Relaxed surfaces of Bi2Fe4O9 (Pbam)

Miller indices refer to the conventional cell with roughly a = 7.9 Å, b = 8.4 Å, c = 6.0 Å. A slab's termination, or an adsorbate's site, needn't be the most stable one. Unless it was free, the lattice is the bulk crystal's, which may come from another functional.

A (100) slab with H added as an adsorbate (Bi8Fe16HO36, net moment 1 μB), relaxed in r2SCAN+U with the first 18 atoms held:
61
Lattice="8.4619 0 0 0 12.0719 0 0 0 23.6149" pbc="T T F"
Bi 7.188 6.043 6.01
Bi 7.192 12.069 6.011
O 0.437 0 7.164
O 0.431 6.041 7.167
O 6.519 1.439 7.289
O 6.511 4.599 7.283
O 6.492 7.468 7.294
O 6.514 10.641 7.302
O 0.684 3.021 7.419
O 0.665 9.053 7.418
Fe 5.979 3.02 8.083
Fe 5.98 9.053 8.091
Fe 0.166 1.544 8.418
Fe 0.168 4.497 8.421
Fe 0.168 7.577 8.431
Fe 0.162 10.531 8.424
O 4.403 3.015 8.934
O 4.403 9.065 8.94
O 7.434 3.042 9.409
O 7.421 9.048 9.428
O 7.877 0.003 9.642
O 1.719 1.515 9.649
O 1.705 4.542 9.643
O 1.717 7.52 9.623
O 1.706 10.551 9.628
O 7.847 6.038 9.668
Fe 2.841 3.029 9.849
Fe 2.836 9.045 9.838
Bi 5.71 0.002 10.036
Bi 5.688 6.048 9.987
Bi 1.411 6.047 11.122
Bi 1.486 12.05 11.119
Fe 7.058 3.04 11.265
Fe 7.065 9.046 11.295
O 3.631 11.951 11.424
O 5.988 1.517 11.48
O 5.894 4.538 11.49
O 3.596 6.047 11.468
O 5.928 7.539 11.481
O 5.997 10.589 11.551
O 3.194 3.068 11.733
O 3.185 9.017 11.707
O 0.116 3.166 12.249
O 0.179 8.926 12.159
Fe 4.303 4.559 12.628
Fe 4.381 1.483 12.717
Fe 4.393 7.609 12.691
Fe 4.405 10.558 12.712
Fe 1.721 3.032 13.043
Fe 1.736 9.017 13.04
O 4.865 9.065 13.729
O 4.97 3.14 13.837
O 2.387 4.583 13.837
O 2.124 10.653 13.788
O 2.161 1.471 13.905
O 4.694 6.06 13.928
O 2.262 7.455 13.883
O 4.557 12.029 14.044
H 5.898 3.23 14.074
Bi 3.024 6.04 15.129
Bi 2.812 12.036 15.121

A (100) slab with H added as an adsorbate (Bi8Fe16HO36, net moment 1 μB), relaxed in r2SCAN+U with the first 18 atoms held:
61
Lattice="8.4619 0 0 0 12.0719 0 0 0 23.6149" pbc="T T F"
Bi 7.188 6.043 6.01
Bi 7.192 12.069 6.011
O 0.437 0 7.164
O 0.431 6.041 7.167
O 6.519 1.439 7.289
O 6.511 4.599 7.283
O 6.492 7.468 7.294
O 6.514 10.641 7.302
O 0.684 3.021 7.419
O 0.665 9.053 7.418
Fe 5.979 3.02 8.083
Fe 5.98 9.053 8.091
Fe 0.166 1.544 8.418
Fe 0.168 4.497 8.421
Fe 0.168 7.577 8.431
Fe 0.162 10.531 8.424
O 4.403 3.015 8.934
O 4.403 9.065 8.94
O 7.435 3.027 9.411
O 7.422 9.056 9.433
O 1.731 1.467 9.575
O 1.726 4.544 9.638
O 1.711 7.523 9.642
O 1.708 10.57 9.635
O 7.857 6.04 9.656
O 7.861 12.07 9.651
Fe 2.824 2.996 9.817
Fe 2.821 9.053 9.809
Bi 5.719 0.021 10.022
Bi 5.708 5.99 10.03
Bi 1.492 0.026 11.112
Bi 1.409 6.015 11.134
Fe 7.114 3.072 11.29
Fe 7.042 9.066 11.295
O 6.033 1.515 11.52
O 6.004 4.564 11.522
O 5.922 7.546 11.487
O 5.945 10.591 11.52
O 3.639 12.052 11.48
O 3.591 6.06 11.58
O 3.139 2.829 11.67
O 3.157 9.068 11.694
O 0.241 3.185 12.144
O 0.129 9.015 12.222
Fe 4.325 7.642 12.594
Fe 4.483 1.565 12.678
Fe 4.257 4.432 12.68
Fe 4.379 10.559 12.732
Fe 1.71 9.086 13.044
Fe 1.78 3 13.066
O 4.902 9.034 13.685
O 4.676 2.952 13.837
O 2.229 4.656 13.865
O 2.242 7.498 13.859
O 2.288 10.628 13.862
O 4.593 0.036 13.958
O 1.877 1.401 13.972
O 4.705 6.177 14.159
H 5.483 6.473 14.649
Bi 2.881 0.072 15.121
Bi 2.789 6.067 15.165

A (100) slab with H added as an adsorbate (Bi8Fe16HO36, net moment 1 μB), relaxed in r2SCAN+U with the first 18 atoms held:
61
Lattice="8.4619 0 0 0 12.0719 0 0 0 23.6149" pbc="T T F"
Bi 7.188 6.043 6.01
Bi 7.192 12.069 6.011
O 0.437 0 7.164
O 0.431 6.041 7.167
O 6.519 1.439 7.289
O 6.511 4.599 7.283
O 6.492 7.468 7.294
O 6.514 10.641 7.302
O 0.684 3.021 7.419
O 0.665 9.053 7.418
Fe 5.979 3.02 8.083
Fe 5.98 9.053 8.091
Fe 0.166 1.544 8.418
Fe 0.168 4.497 8.421
Fe 0.168 7.577 8.431
Fe 0.162 10.531 8.424
O 4.403 3.015 8.934
O 4.403 9.065 8.94
O 7.425 3.029 9.407
O 7.429 9.052 9.425
O 1.713 4.537 9.642
O 1.718 7.531 9.638
O 1.688 10.572 9.647
O 7.847 0.008 9.655
O 1.701 1.516 9.661
O 7.861 6.036 9.661
Fe 2.829 9.068 9.833
Fe 2.849 3.025 9.865
Bi 5.706 6.019 9.997
Bi 5.673 12.036 9.971
Bi 1.399 0.017 11.139
Bi 1.446 6.035 11.122
Fe 6.986 2.977 11.259
Fe 7.081 9.048 11.295
O 5.832 1.475 11.444
O 3.589 12.015 11.436
O 5.914 4.54 11.512
O 3.617 6.043 11.468
O 5.956 7.532 11.471
O 5.964 10.568 11.49
O 3.276 3.051 11.71
O 3.212 9.049 11.696
O 0.189 9.005 12.188
O 8.417 2.821 12.305
Fe 4.23 1.479 12.6
Fe 4.304 4.537 12.656
Fe 4.424 7.588 12.681
Fe 4.421 10.519 12.696
Fe 1.77 9.039 13.038
Fe 1.567 3.127 13.084
O 2.46 1.427 13.659
O 5.005 2.98 13.742
O 4.926 9.049 13.71
O 2.332 7.447 13.81
O 2.271 10.625 13.841
O 2.555 4.566 13.879
O 4.772 6.054 13.927
O 4.7 12.059 13.928
H 5.942 2.929 13.954
Bi 2.969 0.04 15.059
Bi 3.094 6.08 15.129

A (100) slab with H added as an adsorbate (Bi8Fe16HO36, net moment 1 μB), relaxed in r2SCAN+U with the first 18 atoms held:
61
Lattice="8.4619 0 0 0 12.0719 0 0 0 23.6149" pbc="T T F"
Bi 7.188 6.043 6.01
Bi 7.192 12.069 6.011
O 0.437 0 7.164
O 0.431 6.041 7.167
O 6.519 1.439 7.289
O 6.511 4.599 7.283
O 6.492 7.468 7.294
O 6.514 10.641 7.302
O 0.684 3.021 7.419
O 0.665 9.053 7.418
Fe 5.979 3.02 8.083
Fe 5.98 9.053 8.091
Fe 0.166 1.544 8.418
Fe 0.168 4.497 8.421
Fe 0.168 7.577 8.431
Fe 0.162 10.531 8.424
O 4.403 3.015 8.934
O 4.403 9.065 8.94
O 7.44 3.028 9.369
O 7.433 9.054 9.42
O 1.719 1.489 9.646
O 1.715 7.541 9.638
O 1.701 10.582 9.646
O 1.712 4.523 9.675
O 7.868 6.05 9.666
O 7.858 12.061 9.675
Fe 2.846 3.004 9.847
Fe 2.83 9.073 9.829
Bi 5.703 0.036 10.001
Bi 5.731 6.014 9.978
Bi 1.363 0.014 11.134
Bi 1.43 6.052 11.119
Fe 7.08 9.08 11.28
Fe 7.144 3.039 11.367
O 5.894 1.467 11.522
O 5.895 4.57 11.505
O 3.595 6.068 11.473
O 5.986 7.54 11.474
O 5.918 10.56 11.473
O 3.574 12.059 11.522
O 3.258 3.001 11.742
O 3.195 9.025 11.705
O 0.185 9.181 12.176
O 0.244 2.685 12.302
Fe 4.324 4.574 12.612
Fe 4.451 7.602 12.642
Fe 4.37 1.448 12.651
Fe 4.39 10.518 12.681
Fe 1.797 2.957 13.092
Fe 1.749 9.066 13.051
O 4.862 9.042 13.727
O 4.979 3.044 13.777
O 2.388 4.585 13.793
O 2.325 10.644 13.848
O 4.655 6.077 13.925
O 2.076 7.452 13.885
O 2.526 1.483 13.969
H 5.924 3.068 13.964
O 4.768 12.035 13.96
Bi 2.952 6.074 15.091
Bi 3.096 12.002 15.163

A (100) slab with H added as an adsorbate (Bi8Fe16HO36, net moment 1 μB), relaxed in r2SCAN+U with the first 18 atoms held:
61
Lattice="8.4619 0 0 0 12.0719 0 0 0 23.6149" pbc="T T F"
Bi 7.188 6.043 6.01
Bi 7.192 12.069 6.011
O 0.437 0 7.164
O 0.431 6.041 7.167
O 6.519 1.439 7.289
O 6.511 4.599 7.283
O 6.492 7.468 7.294
O 6.514 10.641 7.302
O 0.684 3.021 7.419
O 0.665 9.053 7.418
Fe 5.979 3.02 8.083
Fe 5.98 9.053 8.091
Fe 0.166 1.544 8.418
Fe 0.168 4.497 8.421
Fe 0.168 7.577 8.431
Fe 0.162 10.531 8.424
O 4.403 3.015 8.934
O 4.403 9.065 8.94
O 7.418 3.019 9.426
O 7.435 9.049 9.415
O 1.728 7.538 9.635
O 1.725 10.602 9.579
O 7.867 0.013 9.659
O 1.693 1.52 9.665
O 1.696 4.531 9.664
O 7.868 6.028 9.663
Fe 2.835 3.027 9.835
Fe 2.831 9.079 9.836
Bi 5.724 12.04 9.991
Bi 5.7 6.076 10.061
Bi 1.403 6.074 11.133
Bi 1.445 12.033 11.109
Fe 7.026 3.012 11.274
Fe 7.12 8.994 11.295
O 3.622 0.009 11.421
O 5.906 1.494 11.499
O 5.903 4.516 11.544
O 3.587 6.018 11.501
O 6.008 7.509 11.535
O 6.042 10.562 11.493
O 3.212 3.011 11.73
O 3.164 9.24 11.682
O 0.265 8.926 12.116
O 0.077 2.988 12.271
Fe 4.291 1.443 12.613
Fe 4.31 4.584 12.677
Fe 4.503 10.474 12.658
Fe 4.282 7.6 12.779
Fe 1.706 2.994 13.019
Fe 1.796 9.057 13.072
O 2.365 1.434 13.785
O 4.903 2.971 13.758
O 2.304 4.533 13.841
O 2.224 7.402 13.829
O 4.707 9.151 13.862
O 4.624 12.046 13.895
O 1.907 10.674 13.964
H 5.798 2.995 14.106
O 4.668 5.881 14.078
Bi 2.923 6.011 15.141
Bi 2.93 11.997 15.09

A (100) slab with H added as an adsorbate (Bi8Fe16HO36, net moment 1 μB), relaxed in r2SCAN+U with the first 18 atoms held:
61
Lattice="8.4619 0 0 0 12.0719 0 0 0 23.6149" pbc="T T F"
Bi 7.188 6.043 6.01
Bi 7.192 12.069 6.011
O 0.437 0 7.164
O 0.431 6.041 7.167
O 6.519 1.439 7.289
O 6.511 4.599 7.283
O 6.492 7.468 7.294
O 6.514 10.641 7.302
O 0.684 3.021 7.419
O 0.665 9.053 7.418
Fe 5.979 3.02 8.083
Fe 5.98 9.053 8.091
Fe 0.166 1.544 8.418
Fe 0.168 4.497 8.421
Fe 0.168 7.577 8.431
Fe 0.162 10.531 8.424
O 4.403 3.015 8.934
O 4.403 9.065 8.94
O 7.431 3.007 9.415
O 7.424 9.058 9.423
O 1.695 1.494 9.641
O 1.734 4.526 9.635
O 7.892 6.032 9.647
O 1.708 7.569 9.633
O 1.711 10.59 9.622
O 7.835 12.069 9.668
Fe 2.838 2.999 9.843
Fe 2.838 9.076 9.847
Bi 5.731 6.042 10.041
Bi 5.67 12.065 9.983
Bi 1.508 6.055 11.11
Bi 1.38 12.055 11.125
Fe 7.04 3.002 11.269
Fe 7.09 9.109 11.29
O 3.653 6.182 11.413
O 5.874 1.506 11.481
O 5.976 4.532 11.492
O 5.902 10.573 11.477
O 3.581 12.055 11.474
O 6.062 7.534 11.553
O 3.18 2.973 11.726
O 3.181 9.058 11.723
O 0.199 9.377 12.132
O 0.093 2.875 12.258
Fe 4.285 1.488 12.626
Fe 4.351 4.581 12.731
Fe 4.469 7.584 12.673
Fe 4.373 10.523 12.704
Fe 1.707 3.013 13.033
Fe 1.723 9.097 13.052
O 4.854 9.059 13.734
O 2.37 1.454 13.822
O 4.955 2.918 13.825
O 4.695 0.009 13.937
O 2.187 4.575 13.873
O 1.843 7.456 13.858
O 2.314 10.648 13.887
O 4.483 6.155 14.028
H 5.87 2.806 14.1
Bi 3.019 0.018 15.135
Bi 2.733 6.118 15.107

A (100) slab with H added as an adsorbate (Bi8Fe16HO36, net moment 1 μB), relaxed in r2SCAN+U with the first 18 atoms held:
61
Lattice="8.4619 0 0 0 12.0719 0 0 0 23.6149" pbc="T T F"
Bi 7.188 6.043 6.01
Bi 7.192 12.069 6.011
O 0.437 0 7.164
O 0.431 6.041 7.167
O 6.519 1.439 7.289
O 6.511 4.599 7.283
O 6.492 7.468 7.294
O 6.514 10.641 7.302
O 0.684 3.021 7.419
O 0.665 9.053 7.418
Fe 5.979 3.02 8.083
Fe 5.98 9.053 8.091
Fe 0.166 1.544 8.418
Fe 0.168 4.497 8.421
Fe 0.168 7.577 8.431
Fe 0.162 10.531 8.424
O 4.403 3.015 8.934
O 4.403 9.065 8.94
O 7.426 3.027 9.409
O 7.429 9.051 9.424
O 1.711 4.535 9.644
O 1.715 7.532 9.638
O 1.693 10.575 9.644
O 7.846 0.006 9.653
O 1.698 1.518 9.664
O 7.859 6.035 9.661
Fe 2.828 9.066 9.831
Fe 2.849 3.024 9.865
Bi 5.7 6.028 9.992
Bi 5.677 12.042 9.972
Bi 1.41 0.011 11.139
Bi 1.441 6.035 11.123
Fe 6.984 2.989 11.258
Fe 7.083 9.051 11.293
O 5.839 1.481 11.448
O 3.595 12.025 11.434
O 5.902 4.545 11.503
O 3.613 6.047 11.464
O 5.957 7.536 11.47
O 5.962 10.568 11.487
O 3.269 3.049 11.71
O 3.21 9.048 11.693
O 0.192 9.025 12.183
O 8.393 2.885 12.338
Fe 4.24 1.489 12.61
Fe 4.299 4.54 12.655
Fe 4.423 7.592 12.678
Fe 4.419 10.523 12.693
Fe 1.771 9.043 13.037
Fe 1.561 3.123 13.101
O 2.477 1.445 13.685
O 5.031 2.991 13.733
O 4.912 9.051 13.713
O 2.296 7.436 13.802
O 2.27 10.636 13.826
H 5.985 2.949 13.866
O 2.571 4.55 13.895
O 4.764 6.065 13.922
O 4.703 12.059 13.923
Bi 2.978 0.034 15.064
Bi 3.087 6.087 15.125

A (100) slab with H added as an adsorbate (Bi8Fe16HO36, net moment 1 μB), relaxed in r2SCAN+U with the first 18 atoms held:
61
Lattice="8.4619 0 0 0 12.0719 0 0 0 23.6149" pbc="T T F"
Bi 7.188 6.043 6.01
Bi 7.192 12.069 6.011
O 0.437 0 7.164
O 0.431 6.041 7.167
O 6.519 1.439 7.289
O 6.511 4.599 7.283
O 6.492 7.468 7.294
O 6.514 10.641 7.302
O 0.684 3.021 7.419
O 0.665 9.053 7.418
Fe 5.979 3.02 8.083
Fe 5.98 9.053 8.091
Fe 0.166 1.544 8.418
Fe 0.168 4.497 8.421
Fe 0.168 7.577 8.431
Fe 0.162 10.531 8.424
O 4.403 3.015 8.934
O 4.403 9.065 8.94
O 7.431 3.006 9.411
O 7.422 9.059 9.424
O 1.695 1.499 9.645
O 1.731 4.527 9.637
O 7.888 6.035 9.642
O 1.707 7.568 9.635
O 1.716 10.593 9.617
O 7.836 12.069 9.669
Fe 2.84 3.003 9.849
Fe 2.837 9.075 9.845
Bi 5.732 6.04 10.025
Bi 5.669 12.066 9.984
Bi 1.506 6.055 11.114
Bi 1.381 12.056 11.123
Fe 7.047 3.002 11.267
Fe 7.079 9.105 11.291
O 3.647 6.175 11.407
O 5.877 1.508 11.482
O 5.988 4.534 11.481
O 6.051 7.529 11.544
O 5.895 10.572 11.476
O 3.582 12.059 11.475
O 3.188 2.994 11.737
O 3.184 9.059 11.72
O 0.194 9.377 12.127
O 0.108 2.867 12.242
Fe 4.289 1.485 12.624
Fe 4.367 4.577 12.713
Fe 4.46 7.576 12.669
Fe 4.369 10.513 12.711
Fe 1.709 3.015 13.044
Fe 1.717 9.096 13.041
O 4.874 9.044 13.726
O 2.367 1.44 13.809
O 4.946 2.915 13.828
O 1.874 7.444 13.817
O 4.699 0.004 13.938
O 2.116 4.557 13.944
O 2.338 10.628 13.891
O 4.48 6.128 14.013
H 5.86 2.827 14.11
Bi 3.021 0.019 15.131
Bi 2.738 6.119 15.104

A (100) slab with CO added as an adsorbate (Bi8CFe16O37), relaxed in r2SCAN with the first 42 atoms held:
62
Lattice="8.4502 0 0 0 12.0114 0 0 0 23.5613" pbc="T T F"
Bi 7.155 0 5.991
Bi 7.155 6.006 5.991
O 0.415 0 7.161
O 0.415 6.006 7.161
O 6.417 1.42 7.253
O 6.417 4.586 7.253
O 6.417 7.426 7.252
O 6.417 10.591 7.252
O 0.638 3.003 7.363
O 0.638 9.009 7.363
Fe 5.991 3.003 8.068
Fe 5.992 9.009 8.068
Fe 0.216 1.534 8.407
Fe 0.216 4.472 8.407
Fe 0.216 7.539 8.407
Fe 0.216 10.478 8.407
O 4.443 3.003 8.958
O 4.443 9.009 8.958
O 7.449 3.003 9.394
O 7.449 9.009 9.394
O 7.864 0 9.619
O 1.749 1.501 9.587
O 1.749 4.505 9.587
O 7.864 6.006 9.619
O 1.749 7.507 9.587
O 1.749 10.51 9.587
Fe 2.877 3.003 9.822
Fe 2.877 9.009 9.822
Bi 5.718 0 9.96
Bi 5.718 6.006 9.96
Bi 1.493 0 11.102
Bi 1.493 6.006 11.102
Fe 7.102 3.003 11.239
Fe 7.102 9.009 11.24
O 3.639 0 11.442
O 3.639 6.006 11.442
O 5.974 1.501 11.474
O 5.974 4.505 11.474
O 5.974 7.507 11.474
O 5.974 10.51 11.474
O 3.224 3.003 11.667
O 3.224 9.009 11.667
O 0.195 2.923 12.103
O 0.229 8.968 12.142
Fe 4.383 4.572 12.504
Fe 4.363 1.432 12.577
Fe 4.426 10.436 12.72
Fe 4.408 7.553 12.773
Fe 1.741 2.995 12.979
Fe 1.807 8.942 13.027
O 2.261 1.356 13.641
O 2.082 4.664 13.631
O 2.549 7.408 13.741
O 5.071 9.02 13.685
O 4.756 5.91 13.845
O 2.466 10.54 13.752
O 4.712 0.067 13.891
O 4.625 3.088 13.887
Bi 2.998 0.071 15.088
C 4.098 3.337 15.092
Bi 3.125 5.664 15.143
O 3.855 2.416 15.873

A (100) slab with CO added as an adsorbate (Bi8CFe16O37, net moment 2 μB), relaxed in r2SCAN with the first 42 atoms held:
62
Lattice="8.4502 0 0 0 12.0114 0 0 0 23.5613" pbc="T T F"
Bi 7.155 0 5.991
Bi 7.155 6.006 5.991
O 0.415 0 7.161
O 0.415 6.006 7.161
O 6.417 1.42 7.253
O 6.417 4.586 7.253
O 6.417 7.426 7.252
O 6.417 10.591 7.252
O 0.638 3.003 7.363
O 0.638 9.009 7.363
Fe 5.991 3.003 8.068
Fe 5.992 9.009 8.068
Fe 0.216 1.534 8.407
Fe 0.216 4.472 8.407
Fe 0.216 7.539 8.407
Fe 0.216 10.478 8.407
O 4.443 3.003 8.958
O 4.443 9.009 8.958
O 7.449 3.003 9.394
O 7.449 9.009 9.394
O 7.864 0 9.619
O 1.749 1.501 9.587
O 1.749 4.505 9.587
O 7.864 6.006 9.619
O 1.749 7.507 9.587
O 1.749 10.51 9.587
Fe 2.877 3.003 9.822
Fe 2.877 9.009 9.822
Bi 5.718 0 9.96
Bi 5.718 6.006 9.96
Bi 1.493 0 11.102
Bi 1.493 6.006 11.102
Fe 7.102 3.003 11.239
Fe 7.102 9.009 11.24
O 3.639 0 11.442
O 3.639 6.006 11.442
O 5.974 1.501 11.474
O 5.974 4.505 11.474
O 5.974 7.507 11.474
O 5.974 10.51 11.474
O 3.224 3.003 11.667
O 3.224 9.009 11.667
O 0.226 2.962 12.083
O 0.23 9 12.078
Fe 4.441 4.5 12.638
Fe 4.419 7.561 12.631
Fe 4.358 10.496 12.595
Fe 4.452 1.566 12.657
Fe 1.762 3.011 12.996
Fe 1.75 9.02 12.987
O 4.82 3.039 13.714
O 2.075 4.681 13.706
O 2.258 10.646 13.677
O 2.467 7.554 13.832
O 4.649 0.061 13.883
O 2.156 1.473 13.896
O 4.639 5.975 13.923
C 5.582 8.537 14.033
O 6.679 8.188 14.358
O 4.742 9.413 14.384
Bi 2.956 -0.001 15.053
Bi 2.918 5.964 15.051

A (100) slab with CO added as an adsorbate (Bi8CFe16O37), relaxed in HSE06+D4 with the first 42 atoms held:
62
Lattice="8.4502 0 0 0 12.0114 0 0 0 23.5613" pbc="T T F"
Bi 7.155 0 5.991
Bi 7.155 6.006 5.991
O 0.415 0 7.161
O 0.415 6.006 7.161
O 6.417 1.42 7.253
O 6.417 4.586 7.253
O 6.417 7.426 7.252
O 6.417 10.591 7.252
O 0.638 3.003 7.363
O 0.638 9.009 7.363
Fe 5.991 3.003 8.068
Fe 5.992 9.009 8.068
Fe 0.216 1.534 8.407
Fe 0.216 4.472 8.407
Fe 0.216 7.539 8.407
Fe 0.216 10.478 8.407
O 4.443 3.003 8.958
O 4.443 9.009 8.958
O 7.449 3.003 9.394
O 7.449 9.009 9.394
O 7.864 0 9.619
O 1.749 1.501 9.587
O 1.749 4.505 9.587
O 7.864 6.006 9.619
O 1.749 7.507 9.587
O 1.749 10.51 9.587
Fe 2.877 3.003 9.822
Fe 2.877 9.009 9.822
Bi 5.718 0 9.96
Bi 5.718 6.006 9.96
Bi 1.493 0 11.102
Bi 1.493 6.006 11.102
Fe 7.102 3.003 11.239
Fe 7.102 9.009 11.24
O 3.639 0 11.442
O 3.639 6.006 11.442
O 5.974 1.501 11.474
O 5.974 4.505 11.474
O 5.974 7.507 11.474
O 5.974 10.51 11.474
O 3.224 3.003 11.667
O 3.224 9.009 11.667
O 0.191 2.904 12.105
O 0.23 8.972 12.134
Fe 4.382 4.578 12.499
Fe 4.349 1.425 12.571
Fe 4.424 10.429 12.708
Fe 4.396 7.562 12.768
Fe 1.738 2.994 12.967
Fe 1.802 8.943 13.025
O 2.299 1.359 13.607
O 2.097 4.662 13.602
O 2.534 7.403 13.72
O 5.051 9.021 13.681
O 2.45 10.551 13.735
O 4.749 5.912 13.837
O 4.712 0.06 13.878
O 4.633 3.087 13.866
Bi 3.003 0.068 15.051
C 4.092 3.349 15.059
Bi 3.122 5.658 15.112
O 3.849 2.433 15.837
